Relaxed structures: I41/a SrMoO4(101) on P63mc ZnO(10-10)

2 cells of SrMoO4(101) on 4 of ZnO(10-10), with [010] along [0001]; the film is strained by −1.0% and −3.5% in the plane and +2.5% along its normal. The learned potential PET-MAD placed the film on the substrate, for up to three pairs of terminations. DFT then relaxed up to 6 Å on each side of the interface, with the rest of the substrate held and the rest of the film rigid, and the same atoms of each slab alone.

The interface (16 Mo, 128 O, 16 Sr and 64 Zn atoms), relaxed in r2SCAN+rVV10:
224
Lattice="0 5.2019 0 -12.9282 0 0 0 0 56" pbc="T T F"
O -11.315 3.217 7.38
O -8.083 3.217 7.38
O -4.851 3.217 7.38
O -1.619 3.217 7.38
Zn -11.319 5.027 7.704
Zn -8.087 5.027 7.704
Zn -4.855 5.027 7.704
Zn -1.623 5.027 7.704
Zn -9.699 2.608 8.182
Zn -6.467 2.608 8.182
Zn -3.235 2.608 8.182
Zn -0.003 2.608 8.182
O -9.703 0.644 8.308
O -6.471 0.644 8.308
O -3.239 0.644 8.308
O -0.007 0.644 8.308
O -9.697 3.235 10.138
O -6.465 3.235 10.138
O -3.233 3.235 10.138
O -0.001 3.235 10.138
Zn -9.698 5.194 10.211
Zn -6.465 5.194 10.211
Zn -3.233 5.194 10.211
Zn -0.002 5.194 10.211
O -11.313 0.644 11.087
O -8.081 0.644 11.087
O -4.849 0.644 11.087
O -1.617 0.644 11.087
Zn -11.313 2.624 11.056
Zn -8.081 2.624 11.056
Zn -4.849 2.624 11.056
Zn -1.617 2.624 11.056
Zn -11.312 0.002 12.941
Zn -8.08 0.002 12.941
Zn -4.848 0.002 12.941
Zn -1.616 0.002 12.941
O -11.312 3.228 12.941
O -8.08 3.228 12.941
O -4.848 3.228 12.941
O -1.616 3.228 12.941
O -9.696 0.627 13.874
O -6.464 0.627 13.874
O -3.232 0.627 13.874
O 0 0.627 13.874
Zn -9.696 2.603 13.874
Zn -6.464 2.603 13.874
Zn -3.232 2.603 13.874
Zn 0 2.603 13.874
Zn -9.696 0.002 15.74
Zn -6.464 0.002 15.74
Zn -3.232 0.002 15.74
Zn 0 0.002 15.74
O -9.696 3.228 15.74
O -6.464 3.228 15.74
O -3.232 3.228 15.74
O 0 3.228 15.74
O -11.312 0.627 16.673
O -8.08 0.627 16.673
O -4.848 0.627 16.673
O -1.616 0.627 16.673
Zn -11.312 2.603 16.673
Zn -8.08 2.603 16.673
Zn -4.848 2.603 16.673
Zn -1.616 2.603 16.673
Zn -11.312 0.002 18.539
Zn -8.08 0.002 18.539
Zn -4.848 0.002 18.539
Zn -1.616 0.002 18.539
O -11.312 3.228 18.539
O -8.08 3.228 18.539
O -4.848 3.228 18.539
O -1.616 3.228 18.539
O -9.696 0.627 19.472
O -6.464 0.627 19.472
O -3.232 0.627 19.472
O 0 0.627 19.472
Zn -9.696 2.603 19.472
Zn -6.464 2.603 19.472
Zn -3.232 2.603 19.472
Zn 0 2.603 19.472
Zn -9.696 0.002 21.338
Zn -6.464 0.002 21.338
Zn -3.232 0.002 21.338
Zn 0 0.002 21.338
O -9.696 3.228 21.338
O -6.464 3.228 21.338
O -3.232 3.228 21.338
O 0 3.228 21.338
O -11.312 0.627 22.271
O -8.08 0.627 22.271
O -4.848 0.627 22.271
O -1.616 0.627 22.271
Zn -11.312 2.603 22.271
Zn -8.08 2.603 22.271
Zn -4.848 2.603 22.271
Zn -1.616 2.603 22.271
Zn -11.361 0.01 24.136
Zn -8.015 0.022 24.129
O -11.348 3.235 24.132
O -8.043 3.251 24.124
Zn -4.867 5.199 24.141
Zn -1.595 5.188 24.137
O -4.809 3.222 24.15
O -1.659 3.21 24.155
O -9.69 0.681 24.906
O -3.224 0.616 25.025
Zn -9.682 2.638 24.969
Zn -0.037 2.56 25.025
O -6.447 0.631 25.108
O -0.015 0.594 25.129
Zn -6.435 2.596 25.059
Zn -3.245 2.584 25.16
Zn -9.627 0.104 26.749
O -9.719 3.34 26.844
Zn -3.245 5.107 26.825
O -0.056 3.176 26.911
O -6.404 3.276 26.896
Zn -6.476 0.054 27.078
O -3.233 3.093 27.133
Zn -12.908 5.149 27.086
Zn -11.318 2.539 27.524
O -11.209 0.673 27.728
Zn -8.069 2.763 27.711
O -8.14 0.849 27.752
Zn -1.546 2.264 27.8
O -1.683 0.353 27.906
O -4.768 0.474 27.862
Zn -4.966 2.361 27.867
O -8.088 3.866 29.457
Sr -3.146 4.217 29.726
Sr -9.687 0.697 29.799
O -1.15 2.532 29.755
O -5.385 3.019 29.776
O -12.136 0.395 30.3
O -10.993 2.948 30.529
Mo -6.926 3.255 30.679
O -4.641 0.491 30.877
Mo -0.506 1.327 30.947
O -7.678 1.712 31.062
O -1.764 0.148 31.369
O -3.056 2.605 31.949
O -9.546 4.815 31.977
O -6.793 4.218 32.135
Mo -10.815 3.611 32.175
Mo -4.145 1.247 32.353
O -12.918 2.075 32.48
O -12.111 4.509 33.013
O -5.624 1.894 33.099
O -10.118 2.365 33.231
Sr -7.992 1.026 33.451
Sr -1.539 3.817 33.509
O -3.607 5.177 33.481
Sr -11.783 1.15 34.719
Sr -5.316 3.77 34.737
O -3.207 2.433 34.895
O -9.68 5.011 34.89
O -1.235 0.424 35.223
O -7.7 3.025 35.223
O -6.791 0.42 35.652
O -0.327 3.021 35.652
Mo -2.631 1.177 36.007
Mo -9.095 3.778 36.007
O -10.307 2.515 36.287
O -3.843 5.116 36.287
O -5.216 2.431 36.946
O -11.68 5.032 36.946
Mo -6.424 1.164 37.225
Mo -12.888 3.765 37.225
O -2.265 1.919 37.583
O -8.729 4.52 37.583
O -7.82 1.915 38.012
O -1.356 4.516 38.012
O -12.321 2.537 38.366
O -5.857 5.138 38.366
Sr -10.204 1.174 38.509
Sr -3.74 3.775 38.509
Sr -1.055 1.167 39.757
Sr -7.519 3.768 39.757
O -5.399 2.408 39.903
O -11.863 5.009 39.903
O -3.44 0.424 40.259
O -9.904 3.025 40.259
O -8.995 0.42 40.687
O -2.531 3.021 40.687
Mo -4.835 1.177 41.043
Mo -11.299 3.778 41.043
O -12.511 2.515 41.323
O -6.047 5.116 41.323
O -7.42 2.431 41.982
O -0.956 5.032 41.982
Mo -8.628 1.164 42.261
Mo -2.164 3.765 42.261
O -4.469 1.919 42.618
O -10.933 4.52 42.618
O -10.024 1.915 43.048
O -3.56 4.516 43.048
O -1.597 2.537 43.402
O -8.062 5.138 43.402
Sr -12.408 1.174 43.545
Sr -5.944 3.775 43.545
Sr -3.3 1.192 44.785
Sr -9.764 3.793 44.785
O -7.611 2.494 44.952
O -1.146 5.095 44.952
O -5.646 0.418 45.283
O -12.11 3.019 45.283
O -11.208 0.386 45.875
O -4.744 2.987 45.875
Mo -7.038 1.22 46.041
Mo -0.574 3.821 46.041
O -1.821 2.577 46.265
O -8.285 5.178 46.265
O -9.734 2.59 47.062
O -3.27 5.191 47.062
Mo -10.84 1.233 47.408
Mo -4.376 3.834 47.408
O -6.808 1.901 47.643
O -0.344 4.502 47.643
O -12.275 1.9 48.164
O -5.811 4.5 48.164
Sr -1.673 1.301 48.311
Sr -8.137 3.902 48.311
O -10.037 0.221 48.605
O -3.573 2.822 48.605

The strained slab of I41/a SrMoO4(101) alone (16 Mo, 64 O and 16 Sr atoms), relaxed in r2SCAN+rVV10:
96
Lattice="0 5.2019 0 -12.9282 0 0 0 0 32" pbc="T T F"
O -1.214 2.116 6.54
O -7.678 4.716 6.54
Sr -9.585 1.035 6.817
Sr -3.121 3.636 6.817
O -11.912 0.431 6.997
O -5.447 3.031 6.998
O -4.456 0.43 7.491
O -10.92 3.031 7.49
Mo -0.422 1.102 7.745
Mo -6.886 3.703 7.745
O -8 2.349 8.081
O -1.536 4.95 8.081
O -2.979 2.365 8.869
O -9.443 4.965 8.869
Mo -4.226 1.117 9.088
Mo -10.69 3.718 9.088
O -0.057 1.951 9.275
O -6.522 4.551 9.276
O -5.623 1.921 9.838
O -12.087 4.522 9.837
O -10.113 2.455 10.188
O -3.648 5.056 10.188
Sr -7.968 1.144 10.36
Sr -1.504 3.745 10.359
Sr -11.787 1.16 11.573
Sr -5.323 3.761 11.573
O -3.214 2.415 11.754
O -9.678 5.016 11.754
O -1.232 0.426 12.087
O -7.696 3.027 12.087
O -6.788 0.422 12.516
O -0.324 3.023 12.516
Mo -2.627 1.179 12.872
Mo -9.091 3.78 12.872
O -10.303 2.517 13.152
O -3.839 5.118 13.152
O -5.212 2.433 13.81
O -11.676 5.035 13.81
Mo -6.42 1.166 14.089
Mo -12.884 3.767 14.089
O -2.261 1.921 14.447
O -8.725 4.522 14.447
O -7.816 1.917 14.876
O -1.352 4.518 14.876
O -12.318 2.539 15.23
O -5.854 5.14 15.23
Sr -10.2 1.176 15.374
Sr -3.736 3.777 15.374
Sr -1.051 1.169 16.621
Sr -7.515 3.77 16.621
O -5.396 2.41 16.768
O -11.86 5.011 16.768
O -3.436 0.426 17.123
O -9.9 3.027 17.123
O -8.992 0.422 17.552
O -2.528 3.023 17.552
Mo -4.831 1.179 17.907
Mo -11.295 3.78 17.907
O -12.507 2.517 18.187
O -6.043 5.118 18.187
O -7.416 2.433 18.846
O -0.952 5.035 18.846
Mo -8.624 1.166 19.125
Mo -2.16 3.767 19.125
O -4.465 1.921 19.483
O -10.93 4.522 19.483
O -10.021 1.917 19.912
O -3.557 4.518 19.912
O -1.594 2.539 20.266
O -8.058 5.14 20.266
Sr -12.404 1.176 20.409
Sr -5.94 3.777 20.409
Sr -3.296 1.194 21.65
Sr -9.761 3.795 21.65
O -7.607 2.496 21.816
O -1.143 5.097 21.816
O -5.642 0.421 22.147
O -12.106 3.022 22.147
O -11.204 0.388 22.74
O -4.74 2.989 22.74
Mo -7.034 1.222 22.905
Mo -0.57 3.823 22.905
O -1.818 2.579 23.129
O -8.282 5.18 23.129
O -9.73 2.592 23.927
O -3.266 5.193 23.927
Mo -10.837 1.235 24.272
Mo -4.373 3.836 24.272
O -6.804 1.903 24.507
O -0.34 4.504 24.507
O -12.271 1.902 25.029
O -5.807 4.503 25.029
Sr -1.669 1.303 25.175
Sr -8.134 3.904 25.175
O -10.034 0.223 25.469
O -3.57 2.824 25.469
